Relaxed point defects in Ca2Ta2O7 (Fd-3m)

Each is one defect in a periodic cell, named by the atoms that it adds and removes. Nearby atoms may have rearranged, and its site needn't be the most stable one. Unless it was free, the lattice is the bulk crystal's, which may come from another functional.

One interstitial As atom (AsCa16O56Ta16, charge -3), loosely relaxed in r2SCAN:
89
Lattice="0 10.4317 0 -10.4317 0 0 0 0 10.4317" pbc="T T T"
Ta -5.199 0.06 0.007
Ta -10.37 5.233 0.005
Ca -0.027 10.401 0.043
O -1.314 3.931 0.716
O -6.499 9.115 0.718
O -9.14 1.288 1.264
O -1.825 1.272 1.268
O -3.883 3.047 1.284
O -9.195 4.572 1.345
O -7.384 6.542 1.278
O -3.905 6.525 1.296
O -0.754 6.567 1.254
O -9.157 8.604 1.27
O -3.862 9.676 1.254
O -5.855 1.233 1.35
O -6.955 3.472 1.78
O -1.306 9.123 1.916
As -5.084 5.348 2.476
Ca -7.769 0.106 2.587
Ta -2.614 0.059 2.589
Ca -10.324 2.658 2.584
Ca -2.281 5.254 2.562
Ta -10.371 7.815 2.591
Ca -5.172 8.15 2.566
Ta -5.292 2.812 2.687
Ta -7.616 5.135 2.685
O -9.197 6.471 3.246
O -3.954 1.233 3.252
O -1.311 0.711 3.926
O -6.545 1.821 3.939
O -8.61 3.884 3.936
O -1.235 3.905 3.915
O -1.316 7.104 3.89
O -9.717 9.116 3.927
O -3.323 9.115 3.89
O -6.523 9.195 3.918
O -6.959 6.043 4.349
O -4.39 3.475 4.351
O -9.133 1.296 4.505
O -3.891 6.545 4.775
Ta -5.295 5.138 5.01
Ca -5.195 0.107 5.166
Ta -7.801 2.629 5.193
Ca -2.512 2.564 5.249
Ca -10.326 5.236 5.162
Ta -2.602 7.828 5.207
Ta 0.001 10.429 5.211
Ca -7.86 7.92 5.257
O -1.285 9.144 5.948
O -6.548 3.886 6.002
O -7.116 1.299 6.526
O -3.872 1.288 6.536
O -0.691 1.31 6.511
O -9.135 3.315 6.523
O -9.145 6.559 6.533
O -1.828 6.553 6.549
O -3.877 8.606 6.549
O -9.121 9.741 6.514
O -3.96 4.576 6.591
O -5.859 6.477 6.588
O -1.314 3.895 7.109
O -6.534 9.122 7.11
Ca -5.192 2.662 7.715
Ca -7.774 5.239 7.715
Ta -7.82 0 7.825
Ta -0.002 2.611 7.823
Ta -2.616 5.232 7.763
Ta -5.198 7.818 7.762
Ca -0.03 7.782 7.851
Ca -2.65 10.403 7.855
O -9.121 1.311 8.514
O -3.864 6.569 8.578
O -6.535 0.714 9.137
O -1.287 1.874 9.109
O -9.718 3.898 9.132
O -6.525 3.909 9.055
O -3.326 3.933 9.141
O -1.307 5.907 9.13
O -6.499 7.108 9.139
O -8.557 9.147 9.111
O -4.524 9.126 9.13
O -1.31 9.121 9.135
O -9.157 6.554 9.649
O -3.878 1.275 9.651
Ca -5.177 5.261 10.104
Ca -7.864 2.573 10.335
Ta -2.602 2.616 10.427
Ta -7.815 7.83 10.426
Ca -2.58 7.849 10.404

One interstitial As atom (AsCa16O56Ta16, charge -1), loosely relaxed in r2SCAN:
89
Lattice="0 10.4317 0 -10.4317 0 0 0 0 10.4317" pbc="T T T"
Ca -7.769 2.664 0.013
Ta -10.411 5.214 0.005
Ta -2.615 2.617 0.052
Ca -2.566 7.879 0.08
O -1.417 4.119 0.644
O -6.533 9.155 0.679
O -4.081 3.65 1.1
O -9.408 1.248 1.214
O -5.95 1.316 1.238
O -9.149 8.556 1.192
O -7.022 6.537 1.267
O -0.63 6.546 1.287
O -3.895 6.594 1.306
O -3.94 9.667 1.311
As -0.871 1.329 1.44
O -9.091 4.537 1.359
O -3.14 1.728 1.786
O -6.506 3.871 1.945
O -1.467 8.927 2.078
Ta -4.974 2.495 2.492
Ca -7.806 0.034 2.64
Ta -7.666 5.239 2.598
Ca -2.647 5.216 2.561
Ta -10.396 7.841 2.601
Ca -5.181 7.871 2.609
Ta -2.703 10.406 2.684
Ca -10.139 3.095 2.921
O -8.995 6.613 3.27
O -4.191 1.065 3.654
O -6.588 1.996 3.764
O -9.689 9.246 3.816
O -4.432 3.839 3.859
O -6.386 5.962 3.891
O -3.372 9.009 3.948
O -6.553 9.16 3.886
O -1.33 3.985 3.989
O -8.43 4.078 4.027
O -1.156 7.067 3.988
O -1.544 0.582 4.204
O -9.176 1.413 4.477
O -3.781 6.432 4.505
Ta -0.006 0.028 5.196
Ca -2.635 2.542 5.223
Ta -7.713 2.614 5.169
Ta -5.094 5.16 5.175
Ca -7.797 7.796 5.161
Ta -2.507 7.794 5.21
Ca -0.027 5.263 5.322
Ca -5.167 10.318 5.318
O -6.41 3.878 5.923
O -1.186 9.041 5.944
O -7.026 1.258 6.434
O -9.056 9.728 6.45
O -3.816 4.465 6.484
O -9.049 6.513 6.514
O -5.824 6.465 6.496
O -1.842 6.491 6.53
O -3.823 8.49 6.542
O -3.885 1.279 6.599
O -0.623 1.278 6.569
O -9.023 3.304 6.556
O -1.179 3.952 7.084
O -6.443 9.081 7.076
Ta -7.738 10.406 7.716
Ta -10.367 2.61 7.839
Ca -7.757 5.176 7.774
Ta -2.537 5.162 7.837
Ca -0.018 7.72 7.752
Ta -5.134 7.761 7.798
Ca -2.568 0.031 7.87
Ca -5.138 2.612 7.865
O -9.057 1.243 8.503
O -3.856 6.479 8.531
O -1.34 2.007 9.016
O -3.281 3.867 9.049
O -8.42 9.061 9.016
O -6.463 0.69 9.068
O -6.513 3.897 9.143
O -1.207 5.927 9.067
O -6.467 7.1 9.099
O -1.274 9.047 9.062
O -4.478 9.097 9.124
O -9.646 3.855 9.207
O -3.863 1.271 9.698
O -9.072 6.499 9.704
Ca -10.151 10.19 10.022
Ca -5.192 5.298 10.399
Ta -7.787 7.797 10.396
Ta -5.188 10.409 10.388

One interstitial As atom (AsCa16O56Ta16, charge +1), loosely relaxed in r2SCAN:
89
Lattice="0 10.4317 0 -10.4317 0 0 0 0 10.4317" pbc="T T T"
Ca -5.236 5.226 0.002
Ta -10.407 5.267 0.014
Ca -7.767 2.809 0.064
Ta -2.671 2.772 0.085
As -9.065 0.209 0.209
O -6.322 9.013 0.685
O -1.36 4.046 0.787
O -0.672 6.669 1.225
O -5.899 1.285 1.286
O -4.03 3.399 1.303
O -7.103 6.478 1.3
O -3.939 6.499 1.31
O -9 8.58 1.318
O -3.75 9.789 1.262
O -9.175 4.535 1.364
O -9.188 1.484 1.482
O -2.03 1.515 1.513
O -6.613 3.892 1.913
O -1.26 9.285 2.012
Ta -5.313 2.62 2.618
Ca -5.21 7.818 2.602
Ta -10.415 7.938 2.567
Ca -0.162 2.705 2.707
Ta -7.877 5.263 2.658
Ca -2.652 5.264 2.662
Ca -7.763 0.065 2.806
Ta -2.671 0.087 2.77
O -9.121 6.602 3.309
O -4.03 1.301 3.395
O -1.287 7.154 3.844
O -6.611 1.918 3.894
O -4.542 3.901 3.903
O -6.515 5.931 3.912
O -6.501 9.124 3.917
O -3.351 9.123 3.936
O -9.688 9.197 3.915
O -1.36 0.788 4.043
O -8.575 3.985 3.984
O -1.368 3.996 3.993
O -9.176 1.365 4.535
O -3.89 6.491 4.485
Ca -5.241 0.006 5.225
Ca -10.424 5.249 5.249
Ta -5.218 5.208 5.209
Ca -7.801 7.817 5.221
Ta -2.569 7.774 5.178
Ta -10.406 0.013 5.266
Ta -7.874 2.654 5.265
Ca -2.651 2.665 5.265
O -6.518 3.915 5.933
O -1.282 9.101 5.879
O -7.105 1.3 6.48
O -3.939 1.311 6.496
O -3.89 4.484 6.491
O -9.096 6.521 6.52
O -5.913 6.505 6.504
O -1.867 6.461 6.459
O -3.869 8.493 6.491
O -9.072 9.759 6.514
O -9.123 3.31 6.6
O -0.674 1.228 6.666
O -6.441 9.12 7.045
O -1.288 3.848 7.15
Ca -2.673 10.286 7.562
Ca -5.205 2.599 7.825
Ca -7.8 5.22 7.812
Ta -2.57 5.184 7.773
Ca -10.315 7.847 7.846
Ta -5.172 7.805 7.799
Ta -7.704 10.417 7.805
Ta -10.418 2.571 7.935
O -3.868 6.496 8.49
O -9.004 1.32 8.577
O -8.382 8.944 8.945
O -1.516 8.923 8.921
O -6.319 0.686 9.008
O -6.501 3.918 9.123
O -3.351 3.943 9.124
O -1.281 5.88 9.1
O -6.438 7.048 9.12
O -4.481 9.097 9.094
O -9.69 3.914 9.197
O -1.265 2.012 9.28
O -3.764 1.278 9.785
O -9.07 6.512 9.757
Ca -2.675 7.567 10.285
Ta -7.701 7.798 10.417
Ta -5.124 10.42 10.422
Ca -1.309 10.399 10.398

One interstitial As atom (AsCa16O56Ta16, charge +3), loosely relaxed in r2SCAN:
89
Lattice="0 10.4317 0 -10.4317 0 0 0 0 10.4317" pbc="T T T"
Ta -2.562 2.632 0.06
O -6.454 9.127 0.649
O -1.321 4.023 0.759
O -9.068 0.824 1.238
O -5.908 1.298 1.235
O -3.906 6.499 1.238
O -0.727 6.703 1.225
O -9.069 8.483 1.219
O -3.983 3.348 1.287
O -7.072 6.537 1.27
O -3.854 9.688 1.263
O -9.201 4.679 1.384
O -2.039 1.456 1.508
O -6.621 3.916 1.857
O -1.027 9.541 1.86
As -10.292 0.516 2.453
Ta -5.303 2.665 2.546
Ta -10.368 7.835 2.539
Ca -7.371 10.298 2.536
Ca -2.735 5.217 2.607
Ta -7.782 5.321 2.605
Ca -5.139 7.731 2.612
Ta -2.822 0.048 2.703
Ca -0.031 3.215 2.67
O -9.038 6.724 3.33
O -4.112 1.248 3.359
O -9.688 9.553 3.62
O -6.693 1.927 3.786
O -1.238 7.258 3.848
O -4.544 3.866 3.89
O -8.577 4.042 3.938
O -6.467 5.931 3.895
O -6.398 9.037 3.945
O -3.335 9.026 3.855
O -1.399 4.058 4.012
O -1.551 0.595 4.151
O -3.854 6.439 4.482
O -9.346 1.478 4.629
Ta -7.885 2.639 5.171
Ta -5.206 5.163 5.222
Ta -2.592 7.749 5.202
Ca -2.649 2.619 5.256
Ca -7.7 7.773 5.271
Ca -5.198 10.382 5.288
Ta -0.098 0.054 5.417
Ca -0.004 5.215 5.36
O -6.532 3.906 5.898
O -1.244 9.03 5.936
O -7.127 1.298 6.429
O -9.083 9.696 6.44
O -3.921 1.297 6.526
O -3.907 4.455 6.519
O -1.87 6.444 6.47
O -9.058 6.5 6.515
O -5.889 6.508 6.484
O -3.869 8.515 6.48
O -9.11 3.348 6.595
O -0.752 1.255 6.708
O -6.464 9.12 7.07
O -1.278 3.871 7.157
Ta -7.749 0 7.736
Ca -0.006 7.729 7.745
Ca -5.192 2.612 7.802
Ca -7.769 5.212 7.817
Ta -2.613 5.164 7.822
Ta -5.179 7.795 7.789
Ca -2.681 10.391 7.812
Ta -10.372 2.66 7.911
O -9.062 1.291 8.512
O -3.875 6.509 8.502
O -1.342 9.033 9.001
O -8.482 9.114 9.039
O -6.457 0.703 9.057
O -6.524 3.856 9.132
O -3.291 3.906 9.144
O -1.285 5.926 9.084
O -6.471 7.085 9.077
O -4.466 9.122 9.073
O -9.68 3.898 9.239
O -1.189 1.915 9.29
O -3.831 1.3 9.73
O -9.092 6.523 9.68
Ca -10.354 10.284 9.974
Ca -7.737 2.543 10.336
Ca -2.666 7.773 10.309
Ta -5.139 0.004 10.354
Ca -5.21 5.208 10.384
Ta -10.426 5.308 10.396
Ta -7.767 7.838 10.367

One interstitial As atom (AsCa16O56Ta16, charge -2, atomic moments summing to 0.7 μB), loosely relaxed in r2SCAN:
89
Lattice="0 10.4317 0 -10.4317 0 0 0 0 10.4317" pbc="T T T"
Ca -0.023 10.406 0.03
O -1.311 3.929 0.712
O -6.501 9.119 0.714
O -5.854 1.235 1.348
O -9.142 1.288 1.265
O -1.829 1.271 1.266
O -3.876 3.052 1.273
O -9.194 4.574 1.344
O -3.948 6.483 1.338
O -7.378 6.551 1.269
O -0.758 6.562 1.26
O -9.159 8.6 1.267
O -3.868 9.672 1.26
O -6.941 3.488 1.836
O -1.313 9.117 1.907
As -5.069 5.362 2.459
Ca -7.786 0.104 2.596
Ta -2.604 0.055 2.583
Ca -10.326 2.642 2.595
Ca -2.254 5.244 2.575
Ta -10.376 7.826 2.584
Ca -5.184 8.177 2.578
Ta -5.26 2.763 2.655
Ta -7.667 5.169 2.653
O -9.195 6.475 3.247
O -3.952 1.237 3.25
O -1.31 0.707 3.921
O -6.543 1.843 3.937
O -8.588 3.886 3.935
O -1.236 3.896 3.926
O -1.312 7.109 3.893
O -9.723 9.117 3.923
O -3.32 9.119 3.893
O -6.533 9.195 3.927
O -4.443 3.489 4.335
O -6.943 5.988 4.333
O -9.133 1.296 4.499
O -3.88 6.554 4.768
Ta -5.262 5.17 5.058
Ta -10.427 0.002 5.211
Ca -5.204 0.104 5.182
Ta -7.808 2.623 5.2
Ca -2.531 2.568 5.248
Ca -10.327 5.227 5.179
Ta -2.585 7.846 5.209
Ca -7.858 7.9 5.253
O -6.545 3.888 5.979
O -1.281 9.149 5.96
O -7.108 1.298 6.526
O -3.873 1.289 6.535
O -0.689 1.315 6.506
O -9.135 3.323 6.524
O -9.144 6.558 6.533
O -9.115 9.742 6.508
O -3.956 4.577 6.587
O -5.858 6.479 6.585
O -1.832 6.556 6.55
O -3.874 8.601 6.551
O -1.314 3.9 7.115
O -6.53 9.121 7.116
Ca -5.203 2.645 7.717
Ca -7.79 5.227 7.717
Ta -7.82 0.004 7.82
Ta -10.429 2.611 7.819
Ta -2.605 5.238 7.767
Ta -5.192 7.827 7.767
Ca -0.026 7.793 7.847
Ca -2.639 10.407 7.85
O -9.115 1.317 8.512
O -3.869 6.563 8.581
O -6.53 0.708 9.137
O -1.282 1.863 9.104
O -9.724 3.902 9.134
O -6.535 3.898 9.057
O -3.322 3.93 9.137
O -1.314 5.916 9.136
O -6.501 7.111 9.136
O -4.515 9.118 9.137
O -1.322 9.108 9.147
O -8.568 9.151 9.106
O -3.875 1.273 9.655
O -9.159 6.557 9.654
Ca -5.188 5.248 10.076
Ta -5.192 0.055 10.429
Ca -7.861 2.574 10.355
Ta -2.584 2.614 10.409
Ta -10.376 5.24 10.427
Ta -7.817 7.847 10.409
Ca -2.585 7.845 10.409

One interstitial As atom (AsCa16O56Ta16, atomic moments summing to 0.7 μB), loosely relaxed in r2SCAN:
89
Lattice="0 10.4317 0 -10.4317 0 0 0 0 10.4317" pbc="T T T"
As -9.008 0.058 0.045
Ca -5.29 5.256 0.021
Ta -7.738 7.961 0.04
Ta -2.626 2.791 0.098
O -6.246 9.024 0.731
O -1.341 4.055 0.784
O -3.653 9.779 1.234
O -9.004 1.349 1.343
O -5.857 1.265 1.27
O -4.001 3.378 1.309
O -9.166 4.499 1.317
O -7.114 6.496 1.298
O -3.943 6.484 1.326
O -0.723 6.648 1.268
O -1.97 1.525 1.523
O -8.948 8.386 1.543
O -6.593 3.885 1.873
O -1.199 9.292 2.043
Ta -5.324 2.604 2.601
Ta -7.88 5.267 2.622
Ca -5.22 7.778 2.64
Ta -0.016 7.875 2.641
Ca -0.035 2.665 2.668
Ca -2.618 5.25 2.65
Ta -2.625 0.1 2.792
Ca -7.805 10.424 2.83
O -3.998 1.312 3.374
O -9.185 6.473 3.388
O -6.59 1.877 3.89
O -8.52 3.897 3.897
O -4.557 3.899 3.899
O -1.317 3.928 3.926
O -6.528 5.924 3.901
O -1.33 7.099 3.901
O -6.506 9.095 3.948
O -3.345 9.127 3.926
O -9.702 9.118 4.016
O -1.337 0.782 4.052
O -9.163 1.317 4.504
O -3.922 6.5 4.5
Ca -2.619 2.652 5.249
Ca -10.425 5.22 5.219
Ta -5.24 5.199 5.198
Ta -2.616 7.794 5.21
Ca -5.297 0.024 5.261
Ta -7.875 2.617 5.274
Ca -7.826 7.832 5.274
Ta -10.389 10.428 5.323
O -6.531 3.908 5.925
O -1.311 9.112 5.905
O -7.114 1.303 6.503
O -3.942 1.328 6.482
O -9.186 3.392 6.471
O -3.923 4.497 6.498
O -9.14 6.52 6.517
O -5.953 6.511 6.507
O -1.903 6.497 6.494
O -3.911 8.505 6.499
O -0.727 1.272 6.644
O -9.093 9.828 6.578
O -1.332 3.905 7.093
O -6.456 9.171 7.089
Ca -2.71 10.298 7.581
Ca -5.217 2.637 7.784
Ta -2.619 5.213 7.791
Ca -7.825 5.272 7.824
Ca -10.385 7.83 7.827
Ta -5.264 7.818 7.812
Ta -0.02 2.646 7.868
Ta -7.741 0.04 7.984
O -8.954 1.546 8.376
O -3.91 6.503 8.498
O -8.407 8.789 8.795
O -1.536 8.943 8.94
O -6.233 0.734 9.015
O -3.347 3.93 9.127
O -9.703 4.016 9.119
O -6.507 3.95 9.092
O -1.313 5.902 9.112
O -4.468 9.092 9.097
O -6.451 7.087 9.168
O -1.204 2.047 9.288
O -3.662 1.243 9.777
O -9.094 6.573 9.827
Ca -2.712 7.585 10.294
Ca -7.812 2.84 10.421
Ta -10.394 5.32 10.429
Ta -5.028 10.422 10.425
Ca -1.286 10.413 10.413

One interstitial As atom (AsCa16O56Ta16, charge +2, atomic moments summing to 0.6 μB), loosely relaxed in r2SCAN:
89
Lattice="0 10.4317 0 -10.4317 0 0 0 0 10.4317" pbc="T T T"
Ta -5.137 0.004 0.003
Ca -7.755 2.819 0.008
Ca -5.235 5.229 0.012
Ta -2.663 2.805 0.111
As -9.323 0.153 0.15
O -6.381 9.08 0.711
O -1.349 4.069 0.788
O -0.648 6.686 1.197
O -5.905 1.296 1.299
O -4.027 3.412 1.317
O -9.162 4.516 1.349
O -7.092 6.497 1.315
O -3.926 6.499 1.311
O -9.014 8.667 1.292
O -3.738 9.813 1.269
O -9.106 1.382 1.38
O -2.011 1.548 1.545
O -6.614 3.899 1.908
O -1.247 9.319 1.996
Ta -0.001 7.947 2.547
Ta -5.327 2.628 2.625
Ca -5.184 7.824 2.609
Ca -0.118 2.694 2.692
Ca -2.663 5.244 2.673
Ta -7.879 5.265 2.659
Ca -7.752 0.011 2.815
Ta -2.664 0.112 2.803
O -9.121 6.613 3.269
O -4.028 1.316 3.407
O -1.291 7.16 3.82
O -6.613 1.914 3.9
O -4.545 3.908 3.91
O -6.53 5.928 3.925
O -6.482 9.111 3.934
O -3.343 9.131 3.94
O -9.672 9.185 3.914
O -8.585 3.981 3.98
O -1.339 3.966 3.966
O -1.349 0.789 4.066
O -9.161 1.349 4.52
O -3.895 6.495 4.479
Ca -5.236 0.015 5.227
Ca -2.663 2.675 5.245
Ca -10.429 5.239 5.242
Ta -5.222 5.215 5.215
Ca -7.788 7.796 5.215
Ta -2.565 7.765 5.169
Ta -7.877 2.661 5.264
Ta -10.384 10.429 5.259
O -6.533 3.928 5.93
O -1.264 9.085 5.86
O -1.864 6.445 6.444
O -7.093 1.316 6.496
O -3.925 1.31 6.497
O -3.895 4.478 6.495
O -9.09 6.507 6.506
O -5.905 6.519 6.517
O -3.858 8.492 6.491
O -9.069 9.746 6.538
O -9.125 3.272 6.611
O -0.649 1.199 6.683
O -6.432 9.135 7.076
O -1.292 3.823 7.16
Ca -2.629 10.274 7.491
Ca -5.177 2.607 7.831
Ca -7.786 5.217 7.795
Ta -2.567 5.174 7.764
Ca -10.308 7.832 7.831
Ta -5.145 7.812 7.809
Ta -7.693 10.426 7.784
Ta -0.002 2.55 7.944
O -3.857 6.495 8.493
O -9.016 1.293 8.671
O -1.503 8.899 8.898
O -8.362 9.033 9.032
O -6.382 0.713 9.079
O -6.481 3.934 9.109
O -3.344 3.946 9.132
O -1.264 5.861 9.085
O -6.43 7.077 9.134
O -4.482 9.115 9.111
O -9.673 3.913 9.185
O -1.252 1.999 9.315
O -9.065 6.536 9.744
O -3.749 1.281 9.809
Ca -2.63 7.495 10.275
Ta -10.383 5.262 10.428
Ta -7.692 7.785 10.425
Ca -1.655 10.372 10.369
